Relaxed surfaces of Y4O6F (Cm)

Miller indices refer to the conventional cell with roughly a = 6.4 Å, b = 3.7 Å, c = 24.3 Å, beta = 97.2°. A slab's termination, or an adsorbate's site, needn't be the most stable one. Unless it was free, the lattice is the bulk crystal's, which may come from another functional.

A (001) slab (2 F, 12 O and 8 Y atoms), relaxed in r2SCAN with the first 12 atoms held:
22
Lattice="3.7218 0 0 -1.843 3.2334 0 0 0 38.0593" pbc="T T F"
O -1.437 2.998 13.031
Y 0.406 1.927 14.457
O 2.267 0.846 15.034
O 0.403 1.928 16.746
Y 2.264 0.847 17.323
O -1.458 3.009 18.748
Y 0.384 1.939 20.175
O 2.246 0.858 20.744
O 0.383 1.94 22.49
Y 2.239 0.861 23.052
O -1.315 2.926 24.326
O 3.199 0.303 25.169
F -1.424 2.99 7.645
Y 0.428 1.914 8.744
O 2.286 0.834 9.332
O 0.424 1.916 11.022
Y 2.284 0.835 11.604
Y -0.353 2.368 26.444
O 1.503 1.289 27.011
O -0.359 2.371 28.733
Y 1.5 1.291 29.315
F 3.35 0.216 30.416

A (101) slab (8 F, 48 O and 32 Y atoms), relaxed in r2SCAN with the first 32 atoms held:
88
Lattice="3.7396 0 0 0 25.9346 0 0 0 27.7453" pbc="T T F"
O 1.87 19.006 11.916
O 1.87 1.86 12.138
Y 1.87 14.224 12.349
O 0 22.886 12.273
F 0 5.421 12.381
Y 0 17.282 12.405
O 1.87 8.64 12.489
O 0 12.498 12.838
Y 0 0.944 12.928
Y 1.87 4.023 12.985
O 1.87 16.355 13.185
Y 0 7.707 13.27
Y 1.87 10.774 13.327
O 1.87 25.365 13.291
O 0 20.473 13.639
O 0 3.095 13.768
F 1.87 6.308 13.873
O 0 9.845 14.107
O 1.87 24.136 14.114
Y 1.87 19.553 14.421
Y 0 22.623 14.477
O 1.87 13.972 14.563
O 0 17.827 14.91
O 0 0.681 15.132
Y 0 13.045 15.344
O 1.87 21.708 15.267
F 1.87 4.242 15.375
Y 1.87 16.103 15.399
O 0 7.461 15.483
O 1.87 11.319 15.832
Y 1.87 25.699 15.922
Y 0 2.844 15.979
O 0 22.884 7.722
O 1.87 0.447 8.189
Y 1.87 22.011 8.488
Y 0 25.056 8.478
O 1.87 16.356 8.662
O 0 20.021 9.124
O 0 3.2 9.157
F 1.87 6.575 9.178
Y 0 15.444 9.412
O 1.87 24.059 9.366
O 0 9.907 9.519
Y 1.87 18.437 9.521
Y 1.87 2.204 9.769
Y 0 5.235 10.006
O 1.87 13.541 10.026
Y 1.87 8.935 10.227
O 0 0.625 10.313
O 0 17.503 10.257
Y 0 11.923 10.437
O 1.87 21.673 10.655
O 1.87 4.363 10.802
F 0 7.486 10.841
O 0 25.348 11.092
O 1.87 10.999 11.171
Y 0 20.729 11.42
Y 1.87 23.794 11.512
O 0 15.164 11.581
Y 1.87 6.504 16.239
O 0 15.164 16.169
Y 0 9.58 16.327
O 0 24.163 16.307
O 1.87 19.296 16.573
O 1.87 1.923 16.808
F 0 5.091 16.907
O 1.87 8.618 17.097
O 0 22.955 17.094
Y 0 18.388 17.3
O 0 12.82 17.492
Y 1.87 21.405 17.633
O 1.87 16.769 17.726
O 1.87 25.439 18.067
Y 1.87 11.882 18.219
O 0 20.387 18.231
Y 0 14.874 18.339
O 1.87 6.22 18.435
F 0 3.056 18.51
O 0 10.288 18.621
Y 1.87 1.537 19.045
Y 0 24.434 18.972
O 1.87 13.962 19.087
O 1.87 23.111 19.24
Y 0 5.331 19.274
Y 1.87 8.315 19.255
O 0 0.599 19.781
O 0 7.44 20.024
F 1.87 4.149 20.159

A (11-3) slab (8 F, 48 O and 32 Y atoms), relaxed in r2SCAN with the first 33 atoms held:
88
Lattice="3.7218 0 0 0.8424 25.4743 0 0 0 27.9143" pbc="T T F"
Y 0.39 2.916 12.103
Y 0.414 9.684 12.083
Y 2.26 5.995 12.198
Y 2.28 12.752 12.184
O 1.35 0.731 12.253
O 4.197 22.439 12.298
O 2.318 18.308 12.564
O 4.158 14.446 12.741
O 2.256 3.795 12.945
F 0.405 7.362 12.873
O 2.278 10.581 12.919
Y 2.316 16.141 13.299
Y 4.179 19.201 13.404
O 4.217 24.781 13.776
O 2.336 20.894 13.962
O 4.176 17.033 14.138
O 2.275 6.138 14.423
O 2.297 12.894 14.408
O 0.558 2.37 14.468
F 0.425 9.351 14.471
Y 4.215 22.589 14.518
Y 1.518 0.185 14.618
Y 2.293 10.72 15.146
Y 2.269 3.951 15.166
Y 4.158 13.788 15.247
O 3.229 1.767 15.316
Y 0.417 7.03 15.261
O 2.354 23.475 15.361
O 4.197 19.344 15.627
O 2.315 15.482 15.804
F 2.284 8.398 15.936
O 0.413 4.83 16.008
O 0.435 11.617 15.982
O 4.116 22.647 7.793
O 0.512 0.34 8.09
F 0.385 7.468 8.059
O 2.232 3.956 8.27
O 2.243 10.78 8.325
Y 2.249 23.658 8.5
Y 4.133 20.688 8.66
Y 2.21 1.891 9.023
Y 2.247 8.638 9
Y 0.374 4.875 9.06
Y 4.099 11.616 9.148
O 4.126 25.229 9.095
O 2.27 21.337 9.309
O 4.161 17.29 9.488
F 2.246 6.336 9.644
O 0.363 2.692 9.868
O 0.387 9.492 9.865
O 2.314 13.578 9.857
Y 4.16 15.075 10.354
Y 2.303 18.06 10.411
O 2.345 23.737 10.675
O 4.137 19.925 10.844
O 2.301 16.017 11.11
O 0.396 5.099 11.278
F 2.261 8.287 11.337
O 0.421 11.835 11.313
O 2.382 1.316 11.352
Y 2.338 21.551 11.602
Y 4.206 24.646 11.59
Y 4.186 17.184 16.416
Y 2.339 20.272 16.463
O 1.562 0.569 16.747
O 4.219 21.85 16.927
O 2.325 18.028 17.177
O 0.461 7.241 17.434
O 4.169 13.875 17.383
O 2.39 3.497 17.576
F 2.306 10.377 17.573
Y 3.441 1.334 17.659
Y 2.401 23.782 17.724
Y 2.309 14.811 18.198
Y 0.486 5.088 18.279
Y 2.322 8.086 18.329
Y 0.445 11.826 18.268
O 4.26 24.78 18.321
O 1.432 2.879 18.546
O 4.152 16.31 18.647
O 2.383 20.212 18.569
O 2.307 12.741 19.028
O 2.343 6.027 19.057
F 0.452 9.322 19.207
Y 2.389 18.244 19.41
Y 4.241 21.25 19.36
O 2.383 22.541 19.517
O 4.245 19.084 20.196

A (201) slab (8 F, 48 O and 32 Y atoms), relaxed in r2SCAN with the first 33 atoms held:
88
Lattice="3.7396 0 0 -1.8698 24.9361 0 0 0 28.3915" pbc="T T F"
O 0 15.723 12.342
O 1.87 19.866 12.298
O 0 23.56 12.33
O 1.87 11.853 12.461
O 0 7.981 12.577
F 1.87 4.772 12.857
Y 1.87 22.101 12.872
O 0 1.208 13.043
Y 0 10.199 13.153
Y 0 19.047 13.185
Y 1.87 7.148 13.465
Y 0 3.457 13.624
O 0 21.288 13.767
Y 1.87 0.393 13.938
O 1.87 17.392 13.878
O 1.87 9.371 14.039
O 0 13.523 13.997
F 0 5.832 14.232
O 1.87 2.63 14.513
O 1.87 23.871 14.48
Y 0 15.739 14.571
Y 1.87 12.697 14.883
O 0 19.056 15.412
O 1.87 22.749 15.444
O 1.87 14.912 15.457
O 0 11.042 15.575
O 1.87 7.17 15.692
F 0 3.961 15.971
Y 0 21.291 15.986
O 1.87 0.397 16.157
Y 1.87 9.389 16.267
Y 1.87 18.236 16.299
Y 0 6.337 16.58
O 0 15.096 7.882
O 1.87 18.532 8.24
Y 0 17.273 8.535
Y 1.87 14.269 8.711
O 0 20.878 9.232
O 1.87 24.336 9.299
O 1.87 16.375 9.38
F 0 5.551 9.541
O 1.87 8.865 9.474
O 0 12.517 9.548
Y 0 23.053 9.722
O 1.87 2.184 9.943
Y 1.87 19.976 9.983
Y 1.87 10.96 10.144
Y 0 7.983 10.297
Y 1.87 4.305 10.526
Y 0 1.278 10.675
O 1.87 22.188 10.722
O 0 18.118 10.824
O 1.87 14.318 10.913
O 0 10.149 10.992
F 1.87 6.637 11.088
O 0 3.545 11.417
O 0 24.69 11.429
Y 1.87 16.587 11.526
Y 0 13.491 11.759
Y 1.87 2.658 16.768
O 1.87 12.649 17.032
O 1.87 20.357 16.993
O 0 16.884 17.141
Y 1.87 24.56 17.072
O 0 8.539 17.159
F 1.87 4.999 17.411
O 0 23.062 17.564
O 0 1.855 17.69
Y 1.87 14.744 17.785
Y 0 11.793 17.87
O 1.87 10.315 18.496
O 0 13.933 18.527
O 0 21.97 18.544
O 0 6.313 18.783
O 1.87 24.541 19.235
F 1.87 3.171 19.259
Y 1.87 20.717 19.302
Y 0 8.473 19.353
Y 0 17.258 19.352
O 1.87 16.334 19.482
O 0 19.392 19.539
Y 1.87 5.522 19.735
Y 0 1.713 19.961
O 1.87 7.698 20.23
Y 0 23.664 20.264
O 1.87 22.325 20.726
O 1.87 0.885 20.822
F 0 4.495 20.762

A (100) slab (8 F, 48 O and 32 Y atoms), relaxed in r2SCAN with the first 33 atoms held:
88
Lattice="3.7396 0 0 0 24.3256 0 0 0 27.9223" pbc="T T F"
Y 0 8.101 11.83
Y 1.87 16.763 11.826
O 0 23.826 11.795
O 0 10.379 12.114
O 1.87 2.155 12.171
O 1.87 20.16 12.236
Y 1.87 4.46 12.459
Y 0 13.785 12.525
Y 1.87 22.45 12.519
F 1.87 6.894 12.758
O 0 16.056 12.811
Y 0 1.461 13.163
Y 0 19.46 13.221
O 0 3.754 13.447
O 1.87 12.233 13.423
O 0 21.757 13.511
O 1.87 0.085 13.888
O 0 8.408 14.035
O 1.87 17.908 14.12
Y 0 10.682 14.321
F 1.87 5.261 14.723
O 0 14.086 14.733
Y 1.87 7.695 15.022
Y 0 16.357 15.018
O 1.87 23.421 14.987
O 1.87 9.974 15.306
O 0 1.75 15.364
O 0 19.754 15.428
Y 0 4.055 15.652
Y 1.87 13.38 15.717
Y 0 22.044 15.712
F 0 6.488 15.951
O 1.87 15.651 16.003
O 0 9.309 7.727
F 1.87 6.104 8.123
O 0 13.701 8.099
Y 0 11.506 8.201
O 1.87 18.544 8.398
Y 1.87 8.481 8.586
O 1.87 24.283 8.658
Y 0 17.498 8.859
O 0 2.754 8.978
O 1.87 11.012 8.995
O 0 20.873 9.066
Y 0 4.907 9.283
Y 0 23.09 9.256
Y 1.87 14.049 9.38
F 0 7.287 9.546
O 1.87 16.176 9.511
Y 1.87 1.935 9.817
Y 1.87 20.147 9.916
O 1.87 4.302 10.253
O 1.87 22.35 10.376
O 0 12.554 10.494
O 0 0.533 10.776
O 1.87 8.834 10.783
O 0 18.2 10.937
Y 1.87 11.113 11.255
F 0 5.689 11.527
O 1.87 14.483 11.56
Y 1.87 19.045 16.322
Y 1.87 1.092 16.368
O 0 11.941 16.605
O 1.87 3.363 16.672
O 1.87 21.333 16.805
O 0 17.554 16.995
O 0 24.003 17.074
O 1.87 7.766 17.218
Y 1.87 10.016 17.631
F 0 4.808 17.968
O 1.87 13.974 18.018
Y 1.87 16.162 18.148
Y 0 7.12 18.219
O 0 23.072 18.182
O 1.87 1.348 18.516
O 0 9.282 18.472
O 1.87 18.83 18.571
Y 0 12.698 18.676
Y 1.87 3.567 18.955
O 1.87 11.632 19.143
Y 1.87 21.799 19.099
F 1.87 6.077 19.373
O 0 16.414 19.439
Y 0 18.622 19.452
Y 0 0.628 19.65
O 0 20.797 19.786
O 0 2.846 19.91
O 1.87 23.711 20.254

A (11-1) slab (8 F, 48 O and 32 Y atoms), relaxed in r2SCAN with the first 34 atoms held:
88
Lattice="3.7218 0 0 0.8067 24.1911 0 0 0 28.2664" pbc="T T F"
Y 2.26 4.929 11.912
Y 4.18 19.942 11.908
O 2.256 2.612 12.077
O 4.161 16.523 12.159
Y 4.159 14.24 12.32
O 0.418 10.818 12.571
Y 0.414 8.528 12.735
Y 2.325 22.888 12.782
F 0.405 6.081 12.911
O 2.318 20.586 12.947
O 0.558 0.848 13.19
Y 2.3 17.174 13.197
O 2.298 14.89 13.359
Y 2.28 11.47 13.609
O 2.278 9.184 13.771
O 3.229 0.05 13.858
O 2.275 4.505 14.101
O 4.179 18.67 14.166
Y 2.269 2.201 14.266
O 0.436 12.968 14.578
F 0.425 7.601 14.961
O 2.338 22.478 14.97
Y 0.417 5.156 15.138
Y 2.337 20.169 15.133
O 0.413 2.838 15.302
O 2.318 16.749 15.384
Y 2.316 14.466 15.546
O 2.297 11.044 15.797
Y 2.293 8.754 15.96
Y 4.203 23.114 16.007
F 2.284 6.308 16.137
O 4.197 20.813 16.172
O 2.437 1.074 16.415
Y 4.179 17.4 16.422
O 2.25 4.09 7.625
Y 2.236 2.006 7.814
F 0.396 7.108 8.266
O 2.294 21.882 8.515
Y 0.39 4.804 8.638
O 2.285 17.448 8.697
O 0.386 2.363 8.755
O 4.14 12.624 8.784
Y 2.298 19.612 8.898
Y 2.28 13.643 9.281
O 2.273 10.304 9.387
Y 2.271 8.195 9.525
Y 4.164 22.572 9.458
O 2.459 0.612 9.711
F 2.254 5.839 9.652
O 4.16 20.184 9.681
O 4.142 14.936 10.03
Y 4.148 17.028 9.998
Y 0.413 11.019 10.271
O 0.41 8.706 10.539
O 2.191 24.092 10.461
O 0.397 4.257 10.788
Y 0.376 1.966 11.061
O 2.306 18.563 11.094
O 2.282 12.829 11.331
O 4.186 22.257 11.623
F 2.271 7.316 11.734
O 4.174 15.089 16.537
Y 0.437 11.739 16.718
O 0.431 9.428 17.031
O 1.323 0.399 17.095
O 0.368 4.863 17.308
O 2.332 18.757 17.317
O 2.301 13.116 17.519
Y 0.314 2.491 17.655
O 4.251 22.907 18.106
F 2.286 7.825 18.176
Y 2.226 5.42 18.345
O 2.188 3.292 18.516
Y 4.249 20.714 18.505
Y 4.187 14.577 18.719
O 4.2 16.675 18.665
O 0.442 11.474 18.951
Y 0.434 8.957 19.225
Y 2.424 23.582 19.244
Y 2.354 18.017 19.41
O 2.39 21.385 19.353
O 3.47 0.957 19.498
F 0.416 6.558 19.54
Y 2.304 11.954 19.782
O 4.217 19.001 19.906
O 2.326 14.125 19.98
O 2.297 9.725 20.134
O 3.501 0.024 20.557

A (11-2) slab (8 F, 48 O and 32 Y atoms), relaxed in r2SCAN with the first 33 atoms held:
88
Lattice="3.7218 0 0 -1.0364 24.6296 0 0 0 27.6677" pbc="T T F"
Y 2.316 15.451 11.582
O 3.229 0.938 11.796
Y 2.269 3.124 11.919
F 0.425 8.569 11.901
Y 0.457 18.475 12.066
O 2.297 12.092 12.278
Y 0.417 6.168 12.396
O 0.455 16.233 12.526
Y 2.293 9.843 12.74
O 2.336 20.086 12.831
O 0.413 3.892 12.863
O 0.495 23.966 13.13
F 2.284 7.441 13.236
Y 0.437 12.875 13.222
Y 0.494 21.698 13.594
O 0.435 10.629 13.682
O 2.315 14.486 13.986
Y 3.397 0.103 14.074
O 2.437 2.289 14.197
O 0.475 18.34 14.29
O 2.354 22.472 14.54
O 0.432 6.034 14.622
Y 0.472 16.098 14.75
O 1.386 1.585 14.964
Y 0.426 3.771 15.087
F 2.304 9.216 15.069
Y 2.336 19.122 15.234
O 0.454 12.739 15.446
Y 2.295 6.815 15.564
O 2.333 16.879 15.694
Y 0.45 10.49 15.908
O 2.292 4.539 16.031
O 0.493 20.732 15.999
O 0.316 22.769 7.15
O 2.412 1.249 7.634
Y 2.157 23.62 7.633
O 0.419 17.073 8.036
O 0.416 4.713 8.279
O 2.286 13.569 8.269
F 2.279 7.872 8.554
Y 0.425 14.808 8.59
O 1.574 0.572 8.67
Y 0.392 2.575 8.743
Y 2.276 17.795 8.903
Y 2.274 5.523 9.167
O 0.425 11.202 9.166
O 2.282 15.76 9.507
Y 0.425 9.125 9.593
O 2.27 3.248 9.73
O 2.334 23.193 9.849
Y 2.286 12.107 9.903
O 0.485 19.639 9.966
F 0.416 6.762 10.087
O 2.285 9.79 10.566
Y 2.344 20.979 10.558
Y 0.491 24.059 10.818
O 0.431 13.924 10.921
O 0.563 1.621 11.014
O 2.321 17.766 11.172
O 2.277 5.38 11.462
O 0.479 21.911 11.463
O 3.367 0.075 16.314
Y 2.315 13.533 16.259
F 0.46 8.091 16.461
Y 2.288 22.45 16.771
O 2.314 11.284 16.921
Y 1.534 0.889 17.205
O 0.463 15.041 17.207
O 0.535 2.975 17.425
O 2.389 18.904 17.387
O 2.349 6.743 17.797
O 0.397 23.337 17.81
Y 2.375 16.806 17.86
Y 0.519 19.745 18.217
O 3.299 2.216 18.289
Y 2.371 4.491 18.297
F 0.462 9.81 18.3
O 2.328 13.454 18.578
Y 0.489 7.438 18.729
O 2.508 21.15 18.816
O 0.517 17.48 18.856
Y 2.325 11.049 19.107
O 0.506 5.305 19.196
Y 0.469 14.013 19.307
F 2.328 8.695 19.782
O 0.465 11.962 19.928
Y -0.137 22.881 19.953
O 1.752 23.541 20.627

A (20-1) slab (8 F, 48 O and 32 Y atoms), relaxed in r2SCAN with the first 43 atoms held:
88
Lattice="3.7396 0 0 -1.8698 24.1322 0 0 0 29.2265" pbc="T T F"
Y 1.87 4.582 11.948
F 1.87 7.034 11.923
O 1.87 12.414 11.876
O 1.87 23.711 11.945
O 1.87 2.259 11.968
Y 0 22.442 12.846
O 0 14.424 12.928
Y 0 16.713 12.911
O 0 20.134 12.868
Y 0 1.703 13.042
O 0 4.012 13.021
O 0 8.703 12.988
Y 0 10.995 12.971
O 1.87 0.434 13.943
Y 1.87 19.571 13.937
O 1.87 21.886 13.92
O 1.87 10.424 14.041
Y 1.87 13.854 13.998
O 1.87 16.143 13.98
F 1.87 5.675 14.086
Y 1.87 8.128 14.061
O 0 18.152 15.034
F 0 7.054 15.141
O 0 12.435 15.094
O 0 2.28 15.185
Y 0 4.603 15.166
O 0 23.731 15.163
O 1.87 14.445 16.146
Y 1.87 16.734 16.129
O 1.87 20.155 16.086
Y 1.87 22.462 16.064
O 1.87 4.033 16.239
O 1.87 8.724 16.206
Y 1.87 11.016 16.189
Y 1.87 1.723 16.26
O 0 21.907 17.138
O 0 0.454 17.161
Y 0 13.875 17.216
O 0 16.164 17.198
Y 0 19.592 17.155
F 0 5.695 17.304
Y 0 8.148 17.279
O 0 10.444 17.259
F 1.87 4.971 7.47
Y 0 4.354 8.647
O 0 2.244 8.712
O 0 23.609 8.789
O 0 12.099 9.234
O 0 17.906 9.245
Y 1.87 22.539 9.532
Y 1.87 1.621 9.7
O 1.87 8.744 9.74
O 1.87 14.579 9.714
O 1.87 20.321 9.654
Y 1.87 10.985 9.84
Y 1.87 16.764 9.826
O 1.87 3.957 9.878
F 0 5.785 10.555
Y 0 13.85 10.643
Y 0 19.683 10.602
Y 0 8.137 10.742
O 0 0.429 10.771
O 0 21.975 10.761
O 0 16.116 10.879
O 0 10.338 10.962
O 1.87 18.072 11.977
O 1.87 12.484 18.207
O 1.87 2.272 18.374
Y 1.87 4.446 18.444
O 1.87 18.38 18.402
O 1.87 23.745 18.369
F 1.87 7.241 18.844
Y 0 11.189 19.221
Y 0 22.782 19.343
Y 0 16.64 19.436
O 0 3.953 19.529
O 0 9.057 19.493
O 0 13.917 19.515
Y 0 1.689 19.563
O 1.87 21.435 19.902
O 1.87 15.818 20.24
O 1.87 0.484 20.378
Y 1.87 13.633 20.35
Y 1.87 19.403 20.382
O 1.87 11.091 20.567
Y 1.87 8.718 20.675
O 0 18.46 20.741
F 0 8.305 21.953

A (31-3) slab (12 F, 72 O and 48 Y atoms), relaxed in r2SCAN with the first 47 atoms held:
132
Lattice="6.4669 0 0 -1.6777 24.3083 0 0 0 26.2002" pbc="T T F"
O 2.424 15.157 11.098
Y 0.272 14.584 11.161
O 4.576 13.169 11.345
Y 2.414 11.755 11.528
O 0.261 11.18 11.592
O 2.413 9.479 11.805
Y 0.259 8.901 11.873
O 2.96 0.313 11.955
F 4.57 7.829 12.003
O 3.529 22.779 12.019
Y -0.783 23.337 11.953
F 0.254 6.467 12.176
O -0.787 21.047 12.237
Y 4.565 5.396 12.307
Y 3.528 20.481 12.299
O 2.411 4.823 12.373
O 1.365 19.066 12.484
O 4.563 3.09 12.59
O 0.342 1.247 12.655
Y 2.408 2.531 12.656
O 3.517 17.079 12.731
Y -0.798 17.653 12.667
O -0.799 15.381 12.945
Y 3.516 14.808 13.008
O 1.353 13.393 13.192
O 3.505 11.404 13.439
Y -0.809 11.979 13.375
Y 3.502 9.125 13.72
O 5.656 9.703 13.653
O 6.204 0.537 13.802
Y 2.46 23.561 13.801
F 1.347 8.052 13.85
O 0.306 23.003 13.867
F 3.498 6.691 14.023
Y 0.305 20.705 14.147
O 2.457 21.271 14.085
O 5.655 5.047 14.22
Y 1.342 5.62 14.154
O 4.608 19.29 14.331
O 1.339 3.314 14.437
O 3.585 1.47 14.502
Y 5.651 2.755 14.504
Y 2.446 17.877 14.514
O 0.294 17.303 14.578
O 2.445 15.604 14.792
Y 0.292 15.031 14.856
O 4.597 13.617 15.039
O 0.156 10.67 7.851
O 4.016 12.753 8.125
F 4.612 7.322 8.159
Y 0.26 8.499 8.245
O 2.312 9.119 8.17
Y 2.279 11.368 8.166
O 0.95 24.193 8.229
F 0.218 5.904 8.308
O 3.458 22.181 8.302
Y -0.868 22.72 8.345
O -0.909 20.483 8.524
O 2.524 4.276 8.644
Y 4.593 4.937 8.691
O 0.357 0.702 8.801
Y 3.429 20.014 8.828
O 4.65 2.69 8.871
Y 2.566 2.058 8.954
O 3.679 16.746 9.008
Y -0.681 17.236 9.143
O 1.387 18.659 9.194
O -0.672 15.078 9.264
Y 3.71 14.48 9.373
Y 5.61 11.565 9.57
O 1.378 12.763 9.701
O 6.263 0.078 9.938
Y 3.489 8.627 9.933
O 5.674 9.203 9.95
O 3.526 10.835 9.867
Y 2.343 23.126 9.924
F 1.329 7.518 10.103
O 0.204 22.472 10.178
Y 1.375 5.13 10.312
F 3.535 6.198 10.279
Y 0.272 20.212 10.444
O 2.417 20.908 10.448
O 5.678 4.599 10.533
O 1.371 2.788 10.679
O 4.576 18.871 10.681
O 3.646 0.981 10.813
Y 5.664 2.329 10.772
Y 2.457 17.413 10.772
O 0.283 16.849 10.986
Y 2.44 12.194 15.203
O 0.298 11.623 15.272
O 2.428 9.941 15.517
Y 0.264 9.319 15.649
O 2.93 0.801 15.655
Y -0.781 23.84 15.693
F 4.545 8.29 15.764
O 3.51 23.294 15.777
F 0.291 6.979 15.942
O -0.764 21.547 15.875
Y 3.534 21.012 16.034
O 2.416 5.31 16.118
Y 4.582 5.864 16.078
O 4.593 3.617 16.231
O 1.451 19.506 16.209
O 3.559 17.417 16.327
Y -0.772 18.121 16.382
O 0.299 1.753 16.468
Y 2.487 2.969 16.581
Y 3.485 15.212 16.621
O 1.228 14.025 16.833
O -0.841 15.744 16.795
Y 5.595 12.335 16.862
O 3.493 11.938 17.158
Y 3.486 9.576 17.329
O 5.566 10.246 17.295
Y 2.356 24.088 17.503
O 6.297 0.963 17.603
O 4.584 19.619 17.623
O 0.305 23.362 17.557
F 1.373 8.692 17.715
Y 0.31 21.226 17.667
Y 1.309 6.013 17.804
O 5.69 5.454 17.915
F 3.412 7.27 17.909
Y 2.656 18.395 17.942
O 2.387 21.672 17.859
Y 5.681 3.2 18.045
O 3.834 1.877 18.194
O 1.366 3.883 18.222
O 0.541 17.745 18.215
Y 0.673 15.64 18.347
O 2.719 16.109 18.505

A (31-3) slab (12 F, 72 O and 48 Y atoms), relaxed in r2SCAN with the first 47 atoms held:
132
Lattice="6.4669 0 0 -1.6777 24.3083 0 0 0 26.2008" pbc="T T F"
O 1.332 12.945 11.161
Y 5.637 11.531 11.345
O 3.485 10.956 11.409
O 5.636 9.256 11.622
Y 3.482 8.677 11.689
O 6.183 0.089 11.772
F 1.326 7.605 11.82
O 0.285 22.555 11.836
Y 2.44 23.113 11.77
F 3.477 6.243 11.993
Y 1.321 5.172 12.123
Y 0.284 20.257 12.116
O 2.436 20.823 12.054
O 5.634 4.599 12.19
O 4.588 18.842 12.301
O 1.319 2.866 12.407
O 3.565 1.023 12.471
Y 5.631 2.307 12.473
O 0.273 16.856 12.547
Y 2.425 17.429 12.484
Y 0.272 14.584 12.825
O 2.424 15.157 12.762
O 4.576 13.169 13.009
Y 2.414 11.755 13.192
O 0.261 11.18 13.256
Y 0.259 8.901 13.537
O 2.413 9.479 13.47
O 2.96 0.313 13.619
Y -0.783 23.337 13.617
F 4.57 7.829 13.667
O 3.529 22.779 13.683
F 0.254 6.467 13.84
O -0.787 21.047 13.901
O 2.411 4.823 14.037
Y 4.565 5.396 13.971
Y 3.528 20.481 13.963
O 1.365 19.066 14.148
O 0.342 1.247 14.319
Y 2.408 2.531 14.32
O 4.563 3.09 14.254
Y -0.798 17.653 14.331
O 3.517 17.079 14.395
O -0.799 15.381 14.609
Y 3.516 14.808 14.672
O 1.353 13.393 14.856
Y -0.809 11.979 15.039
O 3.505 11.404 15.103
O 3.176 10.508 7.664
F 1.193 7.392 7.907
Y 5.219 11.019 7.866
F 3.218 5.868 7.989
O 5.339 8.932 8.027
Y 3.306 8.19 8.11
O 0.24 22.034 8.076
O 4.241 24 8.074
Y 2.405 22.702 8.229
O 2.356 20.397 8.336
O 5.625 4.099 8.457
Y 1.24 4.644 8.495
Y 0.285 19.952 8.535
O 3.458 0.616 8.672
O 1.296 2.509 8.695
Y 5.698 1.797 8.785
O 0.359 16.392 8.84
Y 2.52 17.008 9.03
O 4.432 18.323 9.018
O 2.451 14.674 9.077
Y 0.361 14.308 9.3
O 0.285 10.812 9.419
O 4.653 12.531 9.389
Y 2.413 11.308 9.587
Y 0.178 8.429 9.75
Y -0.878 22.954 9.722
O 2.348 9.03 9.815
O 1.315 24.145 9.817
F 4.46 7.314 9.9
F 0.251 6.059 10.043
O 3.483 22.276 10.028
Y 4.563 4.875 10.197
Y 3.508 20.031 10.244
O -0.776 20.638 10.205
O 2.394 4.403 10.308
O 1.406 18.564 10.399
O 4.551 2.602 10.528
O 0.353 0.796 10.628
Y 2.393 2.072 10.558
Y -0.823 17.245 10.598
O 3.514 16.516 10.802
O -0.806 14.926 10.912
Y 3.501 14.322 11.025
O 5.642 9.661 15.288
O 6.112 0.603 15.464
F 1.313 8.048 15.544
Y 3.477 9.148 15.515
Y 2.405 23.582 15.479
O 2.369 21.36 15.629
O 0.208 23.095 15.613
F 3.519 6.722 15.724
O 5.656 5.07 15.906
Y 1.351 5.671 15.915
Y 0.208 20.77 15.92
O 4.518 19.424 15.974
O 1.382 3.397 16.071
O 0.22 17.275 16.213
Y 2.401 17.932 16.163
O 3.501 1.513 16.323
O 2.392 15.727 16.337
Y 5.733 2.766 16.374
O 4.519 13.813 16.518
Y 0.302 14.959 16.631
Y 2.253 12.145 16.814
O 0.158 11.539 16.927
Y 0.245 9.355 17.141
O 2.314 9.949 17.167
Y -0.967 23.803 17.339
O 2.997 0.787 17.439
Y 3.407 20.908 17.425
O 3.434 23.149 17.36
F 4.606 8.326 17.51
O 1.376 19.545 17.452
Y 4.567 5.845 17.588
O 2.482 5.251 17.743
F 0.205 6.938 17.687
O -0.95 21.529 17.693
Y 2.471 3.052 17.907
Y -0.72 17.996 17.924
O 0.638 1.651 18.032
O 4.62 3.662 18.02
Y 3.636 15.244 18.033
O 3.659 17.554 17.996
O 1.912 13.867 18.1
O -0.689 15.889 18.36
